Relaxed structures from a DFT study of the Ga vacancy at the As core of the 90° Shockley partial in GaAs (F-43m)

They can include metastable forms and reference structures, such as a clean host or a free molecule. Learned potentials proposed many of the starting structures, and made any amorphous part.

The defect in the dipole's cell (As288Ga287, net moment 1 μB), relaxed in r2SCAN:
575
Lattice="19.6274 -19.6999 0.0151 21.968 19.6999 -0.0305 0 0 16.0337" pbc="T T T"
As 10.976 -10.277 0.011
As 17.958 -10.263 0.004
As 24.882 -10.223 0.002
Ga 20.278 -9.438 0.004
As 20.325 -6.978 0.006
As 27.222 -6.965 0.006
Ga 15.699 -6.152 0
Ga 8.601 -6.129 0.011
Ga 22.645 -6.149 0.004
Ga 29.528 -6.147 0.025
As 8.51 -3.663 0.014
As 15.827 -3.69 -0.001
As 22.772 -3.691 0.005
As 29.623 -3.695 0.021
Ga 3.813 -2.871 0.008
Ga 18.19 -2.875 0.005
Ga 25.097 -2.854 -0.002
As 18.526 -0.428 0.004
Ga 1.103 0.418 0.004
As 21.141 2.868 -0.002
As 14.351 3.003 -0.004
Ga 30.581 3.55 0.005
Ga 23.477 3.704 -0.006
Ga 16.642 3.755 0
As 30.594 6.068 0.009
As 16.709 6.188 0.008
As 23.584 6.16 -0.003
Ga 32.924 6.919 -0.02
Ga 19.008 6.991 -0.001
Ga 25.918 6.97 -0.003
As 12.132 9.425 -0.008
As 19.026 9.434 0.004
As 25.95 9.435 -0.006
Ga 14.43 10.223 0.028
Ga 21.324 10.263 -0.007
Ga 28.277 10.253 0.003
As 21.285 12.717 -0.011
As 28.25 12.724 -0.011
Ga 16.693 13.469 -0.007
Ga 23.586 13.54 -0.016
As 23.478 15.998 -0.027
Ga 18.845 16.797 -0.025
As 3.46 -0.416 0.059
Ga 7.894 0.425 0.065
As 14.404 12.656 0.069
Ga 31.93 -2.859 0.23
Ga 13.896 0.619 0.251
As 32.543 -0.475 0.64
Ga 11.626 0.619 1.325
As 34.749 -0.647 1.772
Ga 12.176 -6.069 1.943
As 12.237 -3.577 1.859
Ga 24.33 0.424 1.941
Ga 39.238 0.414 1.936
As 10.961 2.938 1.902
As 16.953 -16.831 1.988
Ga 19.256 -15.994 2.001
As 19.153 -13.54 2.004
As 26.038 -13.496 1.99
Ga 14.449 -12.767 2.004
Ga 21.457 -12.714 2.005
As 14.459 -10.277 2.003
As 21.433 -10.259 2.005
As 28.307 -10.245 1.994
Ga 30.616 -9.485 2.006
Ga 9.817 -9.412 2.019
Ga 16.791 -9.444 2.01
Ga 23.736 -9.426 2.008
As 30.613 -7.062 2.013
As 16.839 -6.972 2.017
As 23.773 -6.976 2.008
As 9.83 -6.912 2.01
Ga 19.177 -6.158 2.012
Ga 26.081 -6.161 2.004
As 5.027 -3.674 2.02
As 19.308 -3.696 2.02
As 26.181 -3.71 2.002
Ga 35.12 -3.05 2.02
Ga 21.65 -2.861 2.006
Ga 28.49 -2.912 2.008
Ga 14.676 -2.823 1.983
As 28.813 -0.465 1.958
As 21.969 -0.413 1.991
Ga 17.489 0.423 2.028
As 4.23 2.878 1.995
As 17.712 2.875 2.006
As 24.63 2.871 1.992
Ga 34.108 3.526 1.979
Ga 20.024 3.699 2.004
Ga 27.008 3.663 1.997
Ga 6.481 3.768 1.961
Ga 13.208 3.828 1.976
As 34.089 6.044 1.98
As 27.086 6.135 1.997
As 13.265 6.245 2.006
As 20.129 6.152 2.004
Ga 29.442 6.919 2.021
Ga 8.697 7.026 1.951
Ga 15.574 6.992 2.013
Ga 22.441 6.984 2.001
As 15.58 9.425 2.028
As 22.475 9.442 1.999
As 29.463 9.417 2.002
Ga 17.875 10.239 2.01
Ga 24.791 10.266 1.997
As 17.836 12.681 2.008
As 24.764 12.729 1.991
Ga 20.118 13.524 1.994
Ga 27.081 13.561 1.995
As 20.009 15.976 1.98
Ga 22.286 16.814 1.974
As 21.953 19.27 1.965
Ga 32.898 -6.27 2.115
Ga 7.346 -2.806 2.057
As 15.185 -0.403 2.065
Ga 4.633 0.432 2.053
As 31.679 2.733 2.099
As 32.856 -3.85 2.236
As 7.024 -0.349 2.196
Ga 31.123 0.288 2.432
As 11.755 -0.366 3.662
Ga 11.174 -2.766 3.916
As 38.088 -0.436 3.914
Ga 27.665 0.399 3.906
Ga 35.692 0.39 3.859
Ga 9.851 3.817 3.933
As 9.841 6.244 3.949
As 20.422 -16.824 4.006
Ga 22.711 -15.987 4.011
As 15.664 -13.555 4.005
As 22.606 -13.539 4.01
Ga 17.982 -12.726 4.008
Ga 24.897 -12.712 4.008
As 10.98 -10.276 4.018
As 17.965 -10.264 4.01
As 24.862 -10.268 4.01
Ga 27.158 -9.464 4.003
Ga 13.3 -9.403 3.999
Ga 20.283 -9.442 4.011
As 20.329 -6.984 4.012
As 27.163 -7.035 4.011
As 13.324 -6.908 3.982
Ga 29.474 -6.314 4.017
Ga 22.644 -6.151 4.01
Ga 15.68 -6.119 4.019
Ga 8.674 -6.023 4.02
As 29.465 -3.904 4.008
As 36.249 -3.785 4.04
As 22.767 -3.697 4.009
As 15.778 -3.648 4.031
As 8.696 -3.507 4.025
Ga 3.788 -2.882 4.011
Ga 18.163 -2.855 4.02
Ga 25.088 -2.873 4.003
As 3.445 -0.425 4.008
As 25.354 -0.421 3.982
Ga 1.112 0.423 3.981
Ga 20.87 0.42 4.023
As 28.149 2.827 4.022
As 35.399 2.838 3.972
As 14.285 2.884 3.965
As 21.15 2.869 4.006
As 7.567 2.998 3.987
Ga 16.584 3.695 4.005
Ga 23.487 3.7 3.998
Ga 37.73 3.682 3.962
As 16.68 6.146 4.016
As 23.596 6.162 4
Ga 32.938 6.923 3.991
Ga 12.134 7.032 4.008
Ga 18.986 6.961 4.007
Ga 25.93 6.982 3.997
As 19.015 9.41 4.008
As 12.127 9.455 4.014
As 25.971 9.454 3.996
Ga 14.44 10.207 4.041
Ga 21.313 10.249 4.003
Ga 28.304 10.288 3.999
As 21.277 12.705 3.997
As 28.308 12.777 3.991
Ga 16.696 13.474 4.024
Ga 23.577 13.53 3.991
As 23.461 15.987 3.98
Ga 18.856 16.814 3.979
As 18.511 -0.409 4.071
Ga 14.058 0.418 4.058
Ga 30.58 3.589 4.096
As 30.594 6.084 4.057
As 14.423 12.631 4.08
Ga 31.683 -3.033 4.249
Ga 8.05 0.613 4.261
As 31.148 -0.641 4.793
Ga 10.315 0.613 5.345
As 28.847 -0.616 5.789
As 34.788 -0.488 5.923
Ga 39.252 0.415 5.917
As 10.938 2.934 5.914
As 16.947 -16.831 6.006
Ga 19.254 -15.998 6.012
As 19.15 -13.542 6.017
As 26.037 -13.495 6.025
Ga 14.497 -12.716 6.011
Ga 21.455 -12.72 6.018
As 21.427 -10.265 6.018
As 14.481 -10.243 6.002
As 28.307 -10.248 6.008
Ga 30.611 -9.466 6.036
Ga 9.819 -9.41 6.022
Ga 16.81 -9.43 6.013
Ga 23.729 -9.437 6.013
As 16.854 -6.967 6.01
As 23.758 -6.99 6.018
As 30.607 -7.041 6.046
As 9.83 -6.912 6.023
Ga 19.189 -6.154 6.015
Ga 26.065 -6.195 6.018
Ga 12.175 -6.066 6.005
As 26.134 -3.752 6.022
As 5.005 -3.698 6.007
As 19.319 -3.697 6.014
As 12.228 -3.571 6.003
Ga 28.437 -3.02 6.001
Ga 21.66 -2.865 6.016
Ga 35.084 -2.949 6.018
Ga 7.315 -2.828 6.009
As 21.984 -0.418 6.022
Ga 4.475 0.434 6.034
Ga 24.315 0.435 6.008
As 4.223 2.888 6.004
As 17.693 2.867 6.014
As 24.62 2.881 6.01
Ga 13.23 3.733 5.976
Ga 20.015 3.687 6.007
Ga 26.984 3.691 6
Ga 34.233 3.668 6.022
Ga 6.488 3.769 6.017
As 20.124 6.144 6.01
As 34.148 6.138 6
As 13.253 6.177 5.998
As 27.077 6.156 6.008
Ga 8.701 7.018 5.97
Ga 15.555 6.97 6.022
Ga 22.438 6.974 6.003
Ga 29.425 6.962 6.033
As 15.574 9.408 6.043
As 22.473 9.433 6.004
As 29.457 9.444 6.012
Ga 17.875 10.217 6.014
Ga 24.788 10.255 5.998
As 17.848 12.657 6.013
As 24.757 12.717 5.993
Ga 20.123 13.526 6
Ga 27.072 13.542 5.988
As 20.016 15.982 5.986
Ga 22.293 16.821 5.985
As 21.984 19.281 5.959
Ga 32.907 -6.28 6.099
Ga 14.641 -2.794 6.058
As 6.773 -0.408 6.094
Ga 17.333 0.424 6.072
As 31.905 2.811 6.132
As 32.87 -3.854 6.186
As 14.932 -0.34 6.196
Ga 32.557 0.425 6.475
As 10.188 -0.393 7.668
Ga 10.828 -2.792 7.917
Ga 27.925 0.415 7.934
Ga 35.93 0.377 7.885
Ga 9.866 3.787 7.933
As 20.422 -16.824 8.02
Ga 22.711 -15.988 8.024
As 15.67 -13.541 8.022
As 22.615 -13.533 8.023
Ga 17.987 -12.716 8.024
Ga 24.896 -12.668 8.018
As 10.981 -10.264 8.031
As 17.965 -10.253 8.023
As 24.878 -10.228 8.02
Ga 13.311 -9.428 8.012
Ga 20.284 -9.433 8.023
Ga 27.183 -9.421 8.012
As 20.327 -6.974 8.025
As 27.21 -6.977 8.025
As 13.354 -6.948 7.99
Ga 29.516 -6.176 8.046
Ga 8.602 -6.127 8.027
Ga 15.703 -6.147 8.018
Ga 22.647 -6.148 8.025
As 36.238 -3.802 8.002
As 8.51 -3.662 8.03
As 15.829 -3.687 8.017
As 22.773 -3.689 8.026
As 29.576 -3.725 8.047
Ga 3.817 -2.871 8.024
Ga 18.193 -2.873 8.024
Ga 25.099 -2.857 8.025
As 18.528 -0.427 8.023
As 25.516 -0.417 7.954
As 38.236 -0.444 7.956
Ga 1.11 0.421 8.023
Ga 20.859 0.421 8.01
As 35.432 2.814 8.017
As 7.618 2.895 8
As 21.139 2.869 8.014
As 28.187 2.859 7.983
As 14.349 3.003 8.013
Ga 23.475 3.705 8.01
Ga 37.739 3.696 7.999
Ga 16.64 3.754 8.017
As 30.598 6.1 8.031
As 9.835 6.218 7.97
As 16.708 6.188 8.025
As 23.582 6.161 8.011
Ga 32.938 6.939 8.011
Ga 12.135 6.997 8.001
Ga 19.008 6.987 8.016
Ga 25.913 6.975 8.011
As 12.131 9.427 8.014
As 19.029 9.43 8.019
As 25.949 9.439 8.008
Ga 14.433 10.218 8.05
Ga 21.326 10.261 8.009
Ga 28.274 10.262 8.012
As 21.289 12.716 8.004
As 28.25 12.729 8.002
Ga 16.697 13.461 8.007
Ga 23.59 13.54 7.999
As 23.482 15.998 7.989
Ga 18.855 16.793 7.993
As 3.464 -0.416 8.077
Ga 7.892 0.426 8.082
Ga 30.6 3.607 8.092
As 14.408 12.653 8.095
Ga 31.896 -2.998 8.256
Ga 13.896 0.619 8.267
As 32.446 -0.608 8.767
Ga 11.625 0.619 9.344
As 34.743 -0.626 9.767
As 12.237 -3.575 9.877
As 10.96 2.938 9.92
As 16.967 -16.828 10.025
Ga 19.267 -15.99 10.028
As 19.158 -13.536 10.026
As 26.04 -13.492 10.008
Ga 14.455 -12.761 10.029
Ga 21.462 -12.71 10.025
As 14.462 -10.272 10.023
As 21.437 -10.255 10.025
As 28.309 -10.24 10.014
Ga 30.617 -9.478 10.029
Ga 9.818 -9.404 10.039
Ga 16.794 -9.441 10.03
Ga 23.74 -9.422 10.028
As 30.614 -7.05 10.041
As 16.841 -6.97 10.036
As 23.778 -6.972 10.029
As 9.83 -6.906 10.028
Ga 19.179 -6.156 10.032
Ga 26.086 -6.155 10.027
Ga 12.178 -6.066 9.962
As 5.028 -3.673 10.037
As 19.311 -3.694 10.039
As 26.19 -3.703 10.029
Ga 35.115 -3.046 10.022
Ga 21.653 -2.859 10.028
Ga 14.676 -2.823 10.001
As 28.84 -0.457 9.999
As 21.979 -0.412 10.009
Ga 17.489 0.424 10.045
Ga 24.345 0.425 9.966
Ga 39.267 0.42 9.986
As 4.23 2.879 10.014
As 17.712 2.876 10.023
As 24.632 2.874 10.002
Ga 34.124 3.537 10.031
Ga 20.024 3.699 10.021
Ga 27.007 3.67 10.011
Ga 6.482 3.77 9.979
Ga 13.208 3.828 9.994
As 27.083 6.143 10.006
As 34.095 6.053 10.007
As 13.265 6.245 10.024
As 20.13 6.152 10.021
Ga 8.698 7.03 9.97
Ga 15.575 6.991 10.031
Ga 22.441 6.984 10.018
Ga 29.429 6.953 10.031
As 15.581 9.424 10.048
As 22.476 9.442 10.016
As 29.458 9.44 10.015
Ga 17.878 10.235 10.023
Ga 24.791 10.267 10.013
As 17.841 12.676 10.02
As 24.765 12.73 10.008
Ga 20.123 13.52 10.009
Ga 27.082 13.562 10.011
As 20.016 15.972 9.996
Ga 22.292 16.812 9.991
As 21.971 19.27 9.99
Ga 32.902 -6.27 10.145
Ga 28.5 -2.9 10.057
Ga 7.346 -2.806 10.075
As 15.184 -0.403 10.082
Ga 4.635 0.433 10.072
As 31.687 2.772 10.144
As 7.026 -0.348 10.214
As 32.857 -3.843 10.294
Ga 31.106 0.362 10.595
As 11.756 -0.365 11.681
Ga 11.173 -2.766 11.933
As 38.077 -0.448 11.926
As 20.43 -16.823 12.03
Ga 22.716 -15.982 12.032
As 15.655 -13.568 12.027
As 22.613 -13.532 12.029
Ga 17.974 -12.732 12.029
Ga 24.904 -12.7 12.026
As 10.979 -10.273 12.037
As 17.963 -10.269 12.029
As 24.875 -10.253 12.029
Ga 13.298 -9.404 12.02
Ga 20.282 -9.443 12.03
Ga 27.173 -9.439 12.022
As 20.331 -6.984 12.03
As 27.191 -7.001 12.031
As 13.324 -6.909 12
Ga 29.503 -6.25 12.046
Ga 15.679 -6.12 12.037
Ga 22.648 -6.148 12.031
Ga 8.674 -6.021 12.039
As 29.534 -3.823 12.049
As 36.252 -3.79 12.041
As 22.775 -3.694 12.029
As 15.777 -3.649 12.048
As 8.696 -3.506 12.043
Ga 3.789 -2.883 12.031
Ga 18.162 -2.855 12.037
Ga 25.098 -2.865 12.031
As 3.45 -0.425 12.029
As 25.379 -0.415 12.003
Ga 35.648 0.323 11.99
Ga 1.121 0.424 12.007
Ga 20.871 0.42 12.039
Ga 27.699 0.411 11.963
As 28.146 2.849 12.026
As 35.388 2.791 12.01
As 14.286 2.884 11.982
As 21.151 2.87 12.021
As 7.568 2.999 12.004
Ga 16.586 3.695 12.023
Ga 23.489 3.7 12.013
Ga 37.709 3.666 11.992
Ga 9.852 3.818 11.951
As 16.682 6.146 12.033
As 9.842 6.246 11.967
As 23.597 6.162 12.016
Ga 32.931 6.924 12.019
Ga 12.135 7.033 12.026
Ga 18.987 6.963 12.025
Ga 25.931 6.983 12.014
As 19.015 9.412 12.025
As 12.129 9.458 12.033
As 25.97 9.456 12.013
Ga 21.314 10.249 12.02
Ga 28.302 10.292 12.019
As 21.277 12.704 12.015
As 28.307 12.781 12.01
Ga 16.7 13.478 12.03
Ga 23.577 13.529 12.009
As 23.462 15.985 12
Ga 18.857 16.809 11.992
As 18.511 -0.409 12.087
Ga 14.059 0.418 12.076
As 30.578 6.13 12.054
Ga 14.441 10.211 12.06
As 14.425 12.636 12.106
Ga 30.566 3.65 12.152
Ga 31.739 -2.863 12.311
Ga 8.051 0.614 12.279
As 31.432 -0.395 12.979
Ga 10.316 0.614 13.363
As 28.963 -0.534 13.821
As 34.526 -0.545 13.927
Ga 39.234 0.4 13.938
As 10.939 2.935 13.931
As 16.941 -16.842 14.025
Ga 19.246 -16.002 14.031
As 19.148 -13.545 14.034
As 26.039 -13.492 14.042
Ga 14.454 -12.76 14.027
Ga 21.454 -12.718 14.035
As 14.463 -10.272 14.018
As 21.432 -10.262 14.035
As 28.311 -10.241 14.025
Ga 9.817 -9.411 14.041
Ga 16.795 -9.448 14.029
Ga 23.735 -9.427 14.03
As 16.847 -6.979 14.027
As 23.774 -6.977 14.035
As 9.829 -6.913 14.04
Ga 19.182 -6.16 14.031
Ga 26.083 -6.165 14.037
Ga 12.173 -6.068 14.023
As 5.004 -3.7 14.027
As 19.315 -3.701 14.029
As 26.176 -3.72 14.039
As 12.228 -3.572 14.02
Ga 21.656 -2.867 14.032
Ga 28.48 -2.93 14.03
Ga 35.126 -2.896 14.021
Ga 7.314 -2.828 14.028
As 21.983 -0.419 14.036
Ga 24.316 0.432 14.022
As 4.227 2.889 14.023
As 17.695 2.867 14.031
As 24.615 2.88 14.024
Ga 34.095 3.536 14.02
Ga 13.231 3.732 13.993
Ga 20.018 3.688 14.024
Ga 26.978 3.69 14.012
Ga 6.491 3.771 14.035
As 20.125 6.146 14.028
As 34.102 6.059 14.013
As 13.254 6.176 14.014
As 27.076 6.156 14.025
Ga 8.703 7.023 13.987
Ga 15.556 6.97 14.038
Ga 22.44 6.974 14.021
As 22.473 9.433 14.022
As 29.454 9.446 14.032
Ga 17.874 10.223 14.03
Ga 24.789 10.254 14.018
As 17.844 12.662 14.028
As 24.756 12.716 14.012
Ga 20.12 13.526 14.017
Ga 27.071 13.54 14.009
As 20.01 15.979 14.005
Ga 22.288 16.82 14.002
As 21.975 19.279 13.974
Ga 30.612 -9.457 14.052
As 30.614 -7.029 14.064
Ga 32.903 -6.242 14.114
Ga 14.64 -2.794 14.074
As 6.774 -0.407 14.111
Ga 4.478 0.435 14.055
Ga 17.333 0.424 14.088
As 31.754 2.639 14.062
Ga 29.424 6.962 14.056
As 15.575 9.408 14.06
As 32.897 -3.821 14.213
As 14.932 -0.341 14.214
As 10.188 -0.394 15.684
Ga 35.813 0.309 15.817
Ga 10.828 -2.792 15.933
Ga 27.917 0.408 15.909
Ga 9.866 3.787 15.949
As 20.422 -16.826 16.034
Ga 22.71 -15.987 16.04
As 15.651 -13.562 16.032
As 22.616 -13.532 16.038
Ga 17.97 -12.728 16.037
Ga 24.898 -12.665 16.034
Ga 13.304 -9.437 16.025
Ga 27.187 -9.41 16.029
As 13.351 -6.955 16.005
As 36.234 -3.805 16.021
As 38.175 -0.45 15.951
As 25.508 -0.416 15.973
Ga 20.856 0.421 16.023
As 35.382 2.767 16.001
As 7.62 2.894 16.017
As 28.159 2.852 16.004
Ga 37.688 3.669 15.999
As 9.835 6.218 15.985
Ga 12.135 6.997 16.015
